Relaxed structures from a DFT study of these cases:
- the reaction Hf* + 4 Cl* → Hf vacancy + HfCl4(g) at a top Hf atom (originally bonded to 4 O and 3 Cl) on chlorinated monoclinic HfO2(-111), with 9.2 Cl per nm²
- the reaction Hf(py)* + 4 Cl* → Hf vacancy + HfCl4(py)(g) (py = pyridine) at a top Hf atom (originally bonded to 4 O and 3 Cl) on chlorinated monoclinic HfO2(-111), with 9.2 Cl per nm²
- the reaction Hf* + pyridine(g) → Hf(py)* (py = pyridine) at a top Hf atom (originally bonded to 4 O and 3 Cl) on chlorinated monoclinic HfO2(-111), with 9.2 Cl per nm²
- the reaction Hf* + 4 Cl* + pyridine(g) → Hf vacancy + HfCl4(py)(g) (py = pyridine) at a top Hf atom (originally bonded to 4 O and 3 Cl) on chlorinated monoclinic HfO2(-111), with 9.2 Cl per nm²
- a top Hf atom (originally bonded to 4 O and 3 Cl) carrying 1 py (py = pyridine) on chlorinated monoclinic HfO2(-111), with 9.2 Cl per nm²

They can include metastable forms and reference structures, such as a clean host or a free molecule. Learned potentials proposed many of the starting structures, and made any amorphous part.

A slab (C5Cl24H5Hf36NO60), relaxed in r2SCAN+rVV10 with the first 42 atoms held:
131
Lattice="11.8704 0 0 -4.9449 11.0328 0 0 0 30" pbc="T T F"
Cl 4.511 2.11 6
Cl -1.092 5.788 6.001
Cl 5.171 9.465 6
Cl -0.351 2.509 6.469
Cl 5.913 6.187 6.468
Cl 0.31 9.863 6.469
Cl 7.944 3.608 6.684
Cl 2.34 7.286 6.684
Cl -3.265 10.963 6.684
Cl 7.888 0.628 6.99
Cl 2.283 4.305 6.99
Cl -3.322 7.982 6.99
O 10.39 0.469 8.192
Hf 9.594 2.335 8.177
O 4.785 4.146 8.191
Hf 3.989 6.012 8.177
O -0.821 7.824 8.192
Hf -1.616 9.69 8.177
Hf 3.752 2.41 8.281
Hf -1.853 6.087 8.281
Hf 4.413 9.765 8.281
O 4.139 0.48 8.472
O -1.466 4.158 8.473
O 4.799 7.835 8.473
Hf 6.124 0.074 8.667
Hf 0.519 3.752 8.666
Hf 6.784 7.429 8.666
O 1.78 2.051 8.759
O 8.045 5.729 8.76
O 2.44 9.406 8.759
Hf 0.452 0.42 8.874
Hf 6.717 4.098 8.874
Hf 1.112 7.775 8.874
O 5.896 2.092 9.122
O 0.29 5.77 9.121
O 6.556 9.447 9.121
O -0.585 2.196 9.509
O 5.681 5.873 9.509
O 0.076 9.551 9.509
O 8.383 2.891 9.671
O 2.777 6.569 9.671
O -2.828 10.246 9.671
O 3.767 2.936 10.394
O -1.866 6.588 10.404
O 4.444 10.286 10.369
O 6.616 0.217 10.741
O 1.013 3.857 10.745
O 7.286 7.535 10.743
O 0.234 0.279 10.997
O 6.499 3.982 10.96
O 0.874 7.648 10.999
Hf 5.429 2.049 11.279
Hf -0.162 5.708 11.297
Hf 6.118 9.352 11.251
O 4.838 7.76 11.384
O 4.196 0.417 11.469
O -1.406 4.079 11.473
Hf -0.265 2.3 11.639
Hf 5.963 5.976 11.552
Hf 0.388 9.67 11.636
Hf 8.532 3.493 11.673
Hf 2.899 7.182 11.737
Hf -2.679 10.821 11.684
O 9.669 1.689 11.849
O -1.537 9.038 11.844
Hf 8.387 0.088 11.907
O 4.063 5.375 11.859
Hf 2.789 3.778 11.977
Hf -2.776 7.411 12.014
O 1.798 1.819 12.296
O 2.423 9.219 12.256
O 7.936 5.498 12.375
O 7.245 1.989 12.503
O 1.601 5.581 12.505
O -3.973 9.248 12.531
O 4.55 2.91 12.89
O -1.143 6.498 12.902
O 5.137 10.129 12.854
O -0.133 2.76 13.642
O 0.522 10.243 13.655
O 8.941 3.603 13.793
O 3.082 7.282 13.769
O -2.339 10.92 13.773
Cl 5.824 6.791 13.939
O 8.013 0.073 13.997
O 2.479 3.743 14.101
O -3.236 7.329 14.185
Hf 1.551 1.662 14.402
Hf 2.237 9.049 14.44
O 0.241 0.084 14.502
Hf 7.827 5.347 14.495
Hf 7.853 2.03 14.575
O 6.494 3.78 14.607
Hf -3.477 9.36 14.618
Hf 2.006 5.754 14.665
O 0.854 7.503 14.731
Hf 5.13 10.601 14.782
Hf 4.471 3.408 14.908
O -1.515 8.929 14.94
Hf -1.085 6.916 15.043
O 9.783 1.516 15.051
O 3.496 1.66 15.141
O 0.124 5.091 15.085
Hf -1.244 3.565 15.176
Hf -0.694 10.76 15.154
O -2.319 5.301 15.429
O 3.835 9.281 15.534
O 3.9 5.266 15.586
Cl 6.067 1.418 16.149
Cl 6.572 8.949 16.223
Cl 0.542 2.51 16.636
Cl 0.93 9.572 16.698
Cl 8.697 3.083 16.941
Cl -2.636 10.672 16.853
Cl 6.722 5.766 16.978
Cl 1.973 6.352 17.387
Cl -1.356 7.176 17.442
Cl 4.103 3.27 17.563
Hf 4.306 5.726 17.586
H 2.995 8.704 17.8
C 3.917 8.887 18.325
N 4.754 7.848 18.454
H 3.486 10.947 18.678
C 4.201 10.147 18.828
C 5.897 8.041 19.147
H 6.548 7.186 19.259
C 5.391 10.347 19.506
C 6.247 9.264 19.679
H 10.593 0.29 19.898
Cl 4.337 5.279 19.925
H 7.186 9.362 20.206

A slab (C5Cl24H5Hf36NO60), relaxed in r2SCAN+rVV10 with the first 42 atoms held:
131
Lattice="11.8704 0 0 -4.9449 11.0328 0 0 0 30" pbc="T T F"
Cl 4.511 2.11 6
Cl -1.092 5.788 6.001
Cl 5.171 9.465 6
Cl -0.351 2.509 6.469
Cl 5.913 6.187 6.468
Cl 0.31 9.863 6.469
Cl 7.944 3.608 6.684
Cl 2.34 7.286 6.684
Cl -3.265 10.963 6.684
Cl 7.888 0.628 6.99
Cl 2.283 4.305 6.99
Cl -3.322 7.982 6.99
O 10.39 0.469 8.192
Hf 9.594 2.335 8.177
O 4.785 4.146 8.191
Hf 3.989 6.012 8.177
O -0.821 7.824 8.192
Hf -1.616 9.69 8.177
Hf 3.752 2.41 8.281
Hf -1.853 6.087 8.281
Hf 4.413 9.765 8.281
O 4.139 0.48 8.472
O -1.466 4.158 8.473
O 4.799 7.835 8.473
Hf 6.124 0.074 8.667
Hf 0.519 3.752 8.666
Hf 6.784 7.429 8.666
O 1.78 2.051 8.759
O 8.045 5.729 8.76
O 2.44 9.406 8.759
Hf 0.452 0.42 8.874
Hf 6.717 4.098 8.874
Hf 1.112 7.775 8.874
O 5.896 2.092 9.122
O 0.29 5.77 9.121
O 6.556 9.447 9.121
O -0.585 2.196 9.509
O 5.681 5.873 9.509
O 0.076 9.551 9.509
O 8.383 2.891 9.671
O 2.777 6.569 9.671
O -2.828 10.246 9.671
O 3.768 2.936 10.393
O -1.868 6.59 10.402
O 4.444 10.288 10.371
O 6.617 0.218 10.741
O 1.013 3.854 10.742
O 7.286 7.538 10.742
O 0.235 0.279 10.998
O 6.498 3.981 10.96
O 0.876 7.65 10.999
Hf 5.436 2.044 11.271
Hf -0.167 5.709 11.295
Hf 6.117 9.354 11.254
O 4.834 7.762 11.373
O 4.199 0.418 11.471
O -1.406 4.08 11.478
Hf 5.963 5.979 11.55
Hf -0.265 2.297 11.639
Hf 0.39 9.671 11.641
Hf 8.532 3.492 11.673
Hf 2.9 7.185 11.736
Hf -2.678 10.819 11.689
O 9.666 1.691 11.848
O -1.535 9.04 11.843
Hf 8.388 0.086 11.914
O 4.066 5.373 11.869
Hf 2.786 3.776 11.97
Hf -2.777 7.417 12.014
O 1.804 1.818 12.297
O 2.425 9.22 12.259
O 7.938 5.5 12.372
O 7.242 1.989 12.505
O 1.598 5.574 12.496
O -3.969 9.249 12.536
O 4.551 2.904 12.885
O -1.138 6.513 12.897
O 5.14 10.139 12.855
O -0.137 2.74 13.64
O 0.519 10.233 13.66
O 8.936 3.6 13.794
O 3.068 7.272 13.762
O -2.331 10.916 13.781
Cl 5.851 6.853 13.917
O 8.005 0.076 14.006
O 2.479 3.735 14.102
O -3.222 7.332 14.188
Hf 1.555 1.656 14.403
O 0.248 0.082 14.498
Hf 7.827 5.357 14.492
Hf 2.245 9.045 14.454
Hf 7.848 2.029 14.579
O 6.491 3.791 14.598
Hf 1.988 5.743 14.646
Hf -3.475 9.361 14.633
O 0.863 7.488 14.773
Hf 5.136 10.6 14.791
Hf 4.478 3.392 14.876
O 0.098 5.077 15.016
Hf -1.087 6.911 15.045
O -1.511 8.927 14.965
O 9.772 1.518 15.066
O 3.501 1.66 15.151
Hf -1.252 3.558 15.166
Hf -0.682 10.75 15.173
O -2.325 5.298 15.431
O 3.955 5.301 15.501
O 3.864 9.26 15.5
Cl 6.046 1.452 16.162
Cl 6.598 9.003 16.284
Cl 0.534 2.512 16.629
Cl 0.991 9.583 16.699
Cl 6.753 5.847 16.923
Cl -2.608 10.69 16.87
Cl 8.675 3.095 16.953
Hf 4.306 5.799 17.429
Cl 1.859 5.959 17.382
Cl -1.34 7.154 17.451
Cl 4.079 3.336 17.608
Cl 4.292 7.968 18.359
H 6.716 4.29 19.073
N 4.965 5.255 19.609
C 6.066 4.544 19.901
H 3.262 6.177 20.33
C 4.128 5.586 20.605
C 6.37 4.154 21.193
H 7.275 3.592 21.376
C 4.354 5.212 21.916
C 5.498 4.487 22.218
H 3.644 5.496 22.681
H 5.706 4.187 23.238

A slab (C5Cl24H5Hf36NO60), relaxed in r2SCAN+rVV10 with the first 42 atoms held:
131
Lattice="11.8704 0 0 -4.9449 11.0328 0 0 0 30" pbc="T T F"
Cl 4.511 2.11 6
Cl -1.092 5.788 6.001
Cl 5.171 9.465 6
Cl -0.351 2.509 6.469
Cl 5.913 6.187 6.468
Cl 0.31 9.863 6.469
Cl 7.944 3.608 6.684
Cl 2.34 7.286 6.684
Cl -3.265 10.963 6.684
Cl 7.888 0.628 6.99
Cl 2.283 4.305 6.99
Cl -3.322 7.982 6.99
O 10.39 0.469 8.192
Hf 9.594 2.335 8.177
O 4.785 4.146 8.191
Hf 3.989 6.012 8.177
O -0.821 7.824 8.192
Hf -1.616 9.69 8.177
Hf 3.752 2.41 8.281
Hf -1.853 6.087 8.281
Hf 4.413 9.765 8.281
O 4.139 0.48 8.472
O -1.466 4.158 8.473
O 4.799 7.835 8.473
Hf 6.124 0.074 8.667
Hf 0.519 3.752 8.666
Hf 6.784 7.429 8.666
O 1.78 2.051 8.759
O 8.045 5.729 8.76
O 2.44 9.406 8.759
Hf 0.452 0.42 8.874
Hf 6.717 4.098 8.874
Hf 1.112 7.775 8.874
O 5.896 2.092 9.122
O 0.29 5.77 9.121
O 6.556 9.447 9.121
O -0.585 2.196 9.509
O 5.681 5.873 9.509
O 0.076 9.551 9.509
O 8.383 2.891 9.671
O 2.777 6.569 9.671
O -2.828 10.246 9.671
O 3.771 2.929 10.378
O -1.87 6.599 10.406
O 4.443 10.285 10.373
O 6.618 0.21 10.74
O 1.008 3.858 10.737
O 7.285 7.539 10.747
O 0.231 0.277 10.995
O 6.496 3.98 10.96
O 0.875 7.654 10.999
Hf 5.445 2.031 11.25
Hf -0.17 5.715 11.295
Hf 6.115 9.355 11.256
O 4.839 7.759 11.393
O 4.196 0.411 11.459
O -1.408 4.079 11.459
Hf -0.272 2.299 11.633
Hf 5.964 5.976 11.556
Hf 8.529 3.505 11.678
Hf 2.896 7.184 11.746
Hf 0.385 9.667 11.653
Hf -2.68 10.817 11.687
Hf 8.389 0.088 11.914
O 9.669 1.693 11.856
Hf 2.775 3.785 11.94
O 4.063 5.366 11.856
O -1.538 9.036 11.864
Hf -2.789 7.41 12.023
O 1.793 1.816 12.284
O 2.424 9.218 12.276
O 7.929 5.508 12.382
O 7.25 1.988 12.489
O 1.598 5.591 12.488
O -3.974 9.258 12.544
O 4.535 2.872 12.853
O -1.161 6.477 12.904
O 5.139 10.137 12.861
O -0.123 2.784 13.637
O 0.515 10.265 13.663
O 8.958 3.613 13.792
O 3.113 7.267 13.783
O -2.327 10.946 13.787
O 8.009 0.09 14.003
O 2.496 3.752 14.041
Cl 5.795 6.752 13.958
O -3.247 7.344 14.194
Hf 1.551 1.68 14.389
O 0.253 0.102 14.508
O 6.515 3.767 14.537
Hf 7.825 5.359 14.531
Hf 2.25 9.053 14.46
Hf 7.87 2.042 14.569
O 0.832 7.518 14.605
Hf -3.487 9.374 14.647
Hf 2.026 5.753 14.662
Hf 4.51 3.339 14.807
Hf 5.137 10.614 14.795
Hf -1.064 6.936 15.027
O -1.523 8.937 14.979
O 9.798 1.537 15.054
O 0.174 5.101 15.135
O 3.46 1.7 15.247
Hf -1.236 3.578 15.17
Hf -0.701 10.773 15.172
O -2.287 5.319 15.418
O 3.848 9.323 15.538
O 3.828 4.987 15.763
Cl 6.009 1.519 16.126
Cl 6.56 8.97 16.265
Cl 0.546 2.503 16.639
Cl 0.951 9.662 16.676
Cl 8.687 3.115 16.922
Cl 6.711 5.788 16.883
Cl -2.63 10.653 16.881
Cl 2.35 6.956 17.015
Cl -1.122 7.093 17.456
Hf 4.258 5.56 17.688
H 0.973 5.093 18.034
Cl 4.782 3.339 18.329
C 1.303 4.887 19.041
Cl 4.965 7.227 19.212
N 2.608 5.057 19.307
H -0.651 4.381 19.721
C 0.388 4.492 20.002
C 3.029 4.842 20.567
H 4.084 4.99 20.752
C 0.829 4.271 21.296
C 2.176 4.457 21.58
H 0.139 3.962 22.072
H 2.57 4.306 22.576

A slab (C5Cl24H5Hf36NO60), relaxed in r2SCAN+rVV10 with the first 42 atoms held:
131
Lattice="11.8704 0 0 -4.9449 11.0328 0 0 0 30" pbc="T T F"
Cl 4.511 2.11 6
Cl -1.092 5.788 6.001
Cl 5.171 9.465 6
Cl -0.351 2.509 6.469
Cl 5.913 6.187 6.468
Cl 0.31 9.863 6.469
Cl 7.944 3.608 6.684
Cl 2.34 7.286 6.684
Cl -3.265 10.963 6.684
Cl 7.888 0.628 6.99
Cl 2.283 4.305 6.99
Cl -3.322 7.982 6.99
O 10.39 0.469 8.192
Hf 9.594 2.335 8.177
O 4.785 4.146 8.191
Hf 3.989 6.012 8.177
O -0.821 7.824 8.192
Hf -1.616 9.69 8.177
Hf 3.752 2.41 8.281
Hf -1.853 6.087 8.281
Hf 4.413 9.765 8.281
O 4.139 0.48 8.472
O -1.466 4.158 8.473
O 4.799 7.835 8.473
Hf 6.124 0.074 8.667
Hf 0.519 3.752 8.666
Hf 6.784 7.429 8.666
O 1.78 2.051 8.759
O 8.045 5.729 8.76
O 2.44 9.406 8.759
Hf 0.452 0.42 8.874
Hf 6.717 4.098 8.874
Hf 1.112 7.775 8.874
O 5.896 2.092 9.122
O 0.29 5.77 9.121
O 6.556 9.447 9.121
O -0.585 2.196 9.509
O 5.681 5.873 9.509
O 0.076 9.551 9.509
O 8.383 2.891 9.671
O 2.777 6.569 9.671
O -2.828 10.246 9.671
O 3.762 2.921 10.353
O -1.875 6.583 10.418
O 4.448 10.287 10.387
O 6.619 0.184 10.728
O 0.991 3.862 10.726
O 7.288 7.542 10.764
O 0.235 0.279 10.995
O 6.495 3.985 10.962
O 0.883 7.645 10.997
Hf 5.468 2.005 11.23
Hf -0.185 5.7 11.262
Hf 6.105 9.382 11.283
O 4.852 7.763 11.415
O 4.212 0.407 11.501
O -1.412 4.087 11.539
Hf -0.275 2.297 11.638
Hf 5.968 5.972 11.563
Hf 8.51 3.463 11.724
Hf 2.913 7.196 11.719
Hf 0.402 9.648 11.65
Hf -2.675 10.819 11.686
O 4.053 5.379 11.836
O -1.553 9.035 11.812
Hf 8.385 0.098 11.947
O 9.677 1.689 11.854
Hf 2.787 3.771 11.907
Hf -2.8 7.439 12.022
O 1.778 1.828 12.28
O 2.473 9.209 12.265
O 7.225 1.963 12.436
O 7.95 5.493 12.386
O 1.571 5.568 12.473
O -3.958 9.271 12.562
O 4.516 2.902 12.779
O -1.085 6.562 12.914
O 5.168 10.186 12.897
O 0.501 9.996 13.644
O -0.18 2.719 13.674
O 3.029 7.238 13.765
O -2.308 10.962 13.797
O 8.854 3.514 13.887
O 8.037 0.086 14.024
O 2.538 3.727 14.03
Cl 5.777 6.713 14.001
O -3.227 7.331 14.181
Hf 1.535 1.668 14.409
Hf 7.841 5.338 14.509
Hf 1.926 5.689 14.544
Hf 2.254 9.023 14.48
O 0.249 0.09 14.572
O 5.639 1.387 14.73
Hf 7.601 1.978 14.733
Hf 4.542 3.136 14.736
O 6.463 3.847 14.657
Hf -3.437 9.371 14.68
Hf -1.065 6.906 14.949
Hf 5.098 10.68 14.86
O 0.924 7.456 15.044
O -1.468 8.905 14.968
O 0.118 5.062 15.058
Hf -0.635 10.878 15.127
Hf -1.271 3.485 15.215
O 9.659 1.582 15.381
O 3.323 1.707 15.435
O -2.273 5.269 15.423
O 3.865 9.294 15.539
Cl 3.705 5.123 16.279
Cl 6.568 8.937 16.262
Cl 0.64 2.485 16.608
Cl 1.069 9.985 16.687
Cl -2.551 10.533 16.902
Cl 7.17 5.784 16.979
Cl 7.241 2.194 17.11
Cl -1.453 7.222 17.541
Cl 10.055 3.799 17.952
Hf 8.868 5.713 18.919
H 5.858 6.666 19.323
N 7.68 7.64 19.422
C 6.333 7.624 19.483
C -3.56 8.811 19.623
H -2.48 8.792 19.571
C 5.588 8.761 19.726
H 4.509 8.692 19.75
C -4.242 9.989 19.869
C 6.244 9.97 19.916
H -3.682 10.905 20.003
Cl 7.335 4.409 20.109
H 5.683 10.881 20.093
Cl -1.583 6.14 20.725

A slab (C5Cl24H5Hf36NO60), relaxed in r2SCAN+rVV10 with the first 42 atoms held:
131
Lattice="11.8704 0 0 -4.9449 11.0328 0 0 0 30" pbc="T T F"
Cl 4.511 2.11 6
Cl -1.092 5.788 6.001
Cl 5.171 9.465 6
Cl -0.351 2.509 6.469
Cl 5.913 6.187 6.468
Cl 0.31 9.863 6.469
Cl 7.944 3.608 6.684
Cl 2.34 7.286 6.684
Cl -3.265 10.963 6.684
Cl 7.888 0.628 6.99
Cl 2.283 4.305 6.99
Cl -3.322 7.982 6.99
O 10.39 0.469 8.192
Hf 9.594 2.335 8.177
O 4.785 4.146 8.191
Hf 3.989 6.012 8.177
O -0.821 7.824 8.192
Hf -1.616 9.69 8.177
Hf 3.752 2.41 8.281
Hf -1.853 6.087 8.281
Hf 4.413 9.765 8.281
O 4.139 0.48 8.472
O -1.466 4.158 8.473
O 4.799 7.835 8.473
Hf 6.124 0.074 8.667
Hf 0.519 3.752 8.666
Hf 6.784 7.429 8.666
O 1.78 2.051 8.759
O 8.045 5.729 8.76
O 2.44 9.406 8.759
Hf 0.452 0.42 8.874
Hf 6.717 4.098 8.874
Hf 1.112 7.775 8.874
O 5.896 2.092 9.122
O 0.29 5.77 9.121
O 6.556 9.447 9.121
O -0.585 2.196 9.509
O 5.681 5.873 9.509
O 0.076 9.551 9.509
O 8.383 2.891 9.671
O 2.777 6.569 9.671
O -2.828 10.246 9.671
O 3.766 2.915 10.352
O -1.872 6.596 10.416
O 4.45 10.288 10.415
O 6.627 0.183 10.732
O 0.998 3.867 10.73
O 7.282 7.555 10.764
O 0.229 0.268 10.997
O 6.489 3.97 10.968
O 0.888 7.653 10.992
Hf 5.472 1.999 11.225
Hf -0.201 5.715 11.288
Hf 6.103 9.372 11.311
O 4.845 7.764 11.404
O 4.21 0.401 11.492
O -1.423 4.082 11.495
Hf -0.272 2.289 11.599
Hf 5.989 5.969 11.56
Hf 0.389 9.649 11.642
Hf 8.506 3.491 11.728
Hf 2.92 7.192 11.708
Hf -2.676 10.811 11.681
O 4.054 5.373 11.834
O -1.553 9.04 11.831
O 9.681 1.688 11.879
Hf 2.787 3.772 11.901
Hf 8.406 0.086 11.977
Hf -2.788 7.404 12.053
O 1.78 1.815 12.274
O 2.445 9.213 12.277
O 7.944 5.517 12.365
O 7.232 1.935 12.455
O 1.597 5.605 12.471
O -3.956 9.271 12.581
O 4.493 2.853 12.781
O -1.103 6.537 12.922
O 5.156 10.142 12.97
O -0.115 2.8 13.586
O 0.498 10.026 13.666
O 8.837 3.582 13.838
O 3.072 7.307 13.787
O -2.327 10.997 13.801
Cl 5.764 6.684 13.944
O 2.528 3.744 14.02
O 8.038 0.024 14.095
O -3.209 7.32 14.228
Hf 1.526 1.707 14.404
Hf 2.196 9.042 14.439
Hf 1.939 5.73 14.529
O 0.217 0.135 14.602
O 6.452 3.815 14.561
Hf 7.818 5.363 14.618
Hf 7.603 2.004 14.666
Hf 4.542 3.148 14.727
Hf -3.442 9.369 14.671
O 5.64 1.391 14.845
Hf -1.257 3.54 15.043
O 0.133 5.115 14.989
O 0.922 7.519 14.977
O -1.478 8.946 14.965
Hf 5.131 10.738 14.958
O 9.705 1.65 15.13
Hf -1.08 6.928 15.108
Hf -0.7 10.91 15.129
O 3.283 1.735 15.452
O -2.26 5.226 15.502
O 3.681 9.375 15.879
Cl 6.508 8.757 16.068
Cl 3.739 5.095 16.232
Cl 0.476 2.618 16.613
Cl 0.975 10.018 16.78
Cl 7.072 5.713 16.875
Cl -2.657 10.535 16.887
Cl 7.549 2.323 17.055
Cl -1.116 7.146 17.496
Cl 10.179 0.192 17.617
Hf 3.452 9.504 17.907
Cl 2.506 7.375 18.228
H 5.197 6.886 18.366
C 5.634 7.517 19.128
N 5.075 8.726 19.306
H 7.159 6.125 19.647
Cl 2.436 10.747 19.625
C 6.727 7.091 19.862
C 5.584 9.536 20.257
H 5.106 10.499 20.372
C 7.253 7.93 20.83
C 6.659 9.169 21.038
H 8.115 7.627 21.41
H 7.03 9.857 21.785

A slab (C5Cl24H5Hf36NO60), relaxed in r2SCAN+rVV10 with the first 42 atoms held:
131
Lattice="11.8704 0 0 -4.9449 11.0328 0 0 0 30" pbc="T T F"
Cl 4.511 2.11 6
Cl -1.092 5.788 6.001
Cl 5.171 9.465 6
Cl -0.351 2.509 6.469
Cl 5.913 6.187 6.468
Cl 0.31 9.863 6.469
Cl 7.944 3.608 6.684
Cl 2.34 7.286 6.684
Cl -3.265 10.963 6.684
Cl 7.888 0.628 6.99
Cl 2.283 4.305 6.99
Cl -3.322 7.982 6.99
O 10.39 0.469 8.192
Hf 9.594 2.335 8.177
O 4.785 4.146 8.191
Hf 3.989 6.012 8.177
O -0.821 7.824 8.192
Hf -1.616 9.69 8.177
Hf 3.752 2.41 8.281
Hf -1.853 6.087 8.281
Hf 4.413 9.765 8.281
O 4.139 0.48 8.472
O -1.466 4.158 8.473
O 4.799 7.835 8.473
Hf 6.124 0.074 8.667
Hf 0.519 3.752 8.666
Hf 6.784 7.429 8.666
O 1.78 2.051 8.759
O 8.045 5.729 8.76
O 2.44 9.406 8.759
Hf 0.452 0.42 8.874
Hf 6.717 4.098 8.874
Hf 1.112 7.775 8.874
O 5.896 2.092 9.122
O 0.29 5.77 9.121
O 6.556 9.447 9.121
O -0.585 2.196 9.509
O 5.681 5.873 9.509
O 0.076 9.551 9.509
O 8.383 2.891 9.671
O 2.777 6.569 9.671
O -2.828 10.246 9.671
O 3.766 2.914 10.352
O -1.87 6.595 10.416
O 4.447 10.289 10.415
O 6.628 0.182 10.732
O 0.997 3.869 10.731
O 7.282 7.552 10.763
O 0.229 0.269 10.995
O 6.49 3.969 10.969
O 0.888 7.653 10.994
Hf 5.474 1.998 11.225
Hf -0.199 5.714 11.288
Hf 6.103 9.373 11.305
O 4.846 7.765 11.41
O 4.211 0.402 11.488
O -1.423 4.082 11.495
Hf -0.273 2.29 11.6
Hf 5.99 5.967 11.559
Hf 0.389 9.649 11.642
Hf 8.506 3.489 11.733
Hf 2.92 7.193 11.714
Hf -2.674 10.814 11.679
O 4.05 5.374 11.826
O -1.553 9.039 11.834
O 9.682 1.688 11.883
Hf 2.787 3.773 11.9
Hf 8.403 0.087 11.979
Hf -2.79 7.4 12.05
O 1.78 1.816 12.271
O 2.444 9.215 12.285
O 7.944 5.515 12.37
O 7.233 1.934 12.46
O 1.595 5.605 12.478
O -3.957 9.271 12.573
O 4.496 2.858 12.778
O -1.105 6.533 12.923
O 5.159 10.149 12.962
O -0.115 2.802 13.589
O 0.499 10.034 13.663
O 8.839 3.579 13.845
O 3.066 7.308 13.794
O -2.324 11 13.798
Cl 5.745 6.645 13.941
O 2.527 3.74 14.02
O 8.045 0.022 14.106
O -3.211 7.321 14.223
Hf 1.533 1.71 14.401
Hf 1.94 5.729 14.535
Hf 2.187 9.046 14.453
O 0.22 0.141 14.595
O 6.458 3.811 14.582
Hf 7.814 5.364 14.634
Hf -3.431 9.376 14.649
Hf 7.608 2.005 14.684
Hf 4.546 3.141 14.725
O 5.647 1.395 14.84
Hf 5.136 10.742 14.94
Hf -1.255 3.54 15.048
O 0.134 5.117 15.001
O 0.911 7.519 14.966
O -1.476 8.948 14.962
O 9.713 1.649 15.147
Hf -1.084 6.929 15.102
Hf -0.682 10.905 15.14
O 3.288 1.727 15.458
O -2.261 5.226 15.509
O 3.717 9.339 15.866
Cl 6.485 8.728 15.976
Cl 3.757 5.069 16.228
Cl 0.486 2.62 16.615
Cl 0.986 10.056 16.752
Cl 7.059 5.769 16.884
Cl -2.691 10.52 16.89
Cl 7.578 2.349 17.072
Cl -1.144 7.159 17.499
Cl 10.232 0.152 17.626
Hf 3.781 9.222 17.885
Cl 2.405 7.31 18.039
H 6.864 9.63 18.643
N 5.458 8.143 18.991
C 6.708 8.658 19.083
H 4.246 6.53 19.461
C 5.245 6.928 19.549
C 7.753 7.984 19.679
H -3.134 8.435 19.673
Cl 2.762 10.353 19.655
C 6.243 6.211 20.177
C 7.526 6.734 20.231
H 6.01 5.236 20.582
H 8.336 6.172 20.679

A molecule (C5Cl4H5HfN), relaxed in r2SCAN+rVV10:
16
C5Cl4H5HfN
Hf 2.439 0.867 0.63
Cl 1.609 2.84 -0.312
Cl 1.686 0.28 2.766
Cl 4.517 1.713 1.283
Cl 3.28 -0.799 -0.785
N 0.262 0.021 -0.006
C 0.025 -1.025 -0.81
C -1.255 -1.461 -1.112
C -2.34 -0.795 -0.565
C -2.101 0.289 0.269
C -0.795 0.662 0.521
H 0.897 -1.517 -1.217
H -1.386 -2.311 -1.767
H -3.352 -1.112 -0.782
H -2.911 0.844 0.722
H -0.575 1.503 1.167
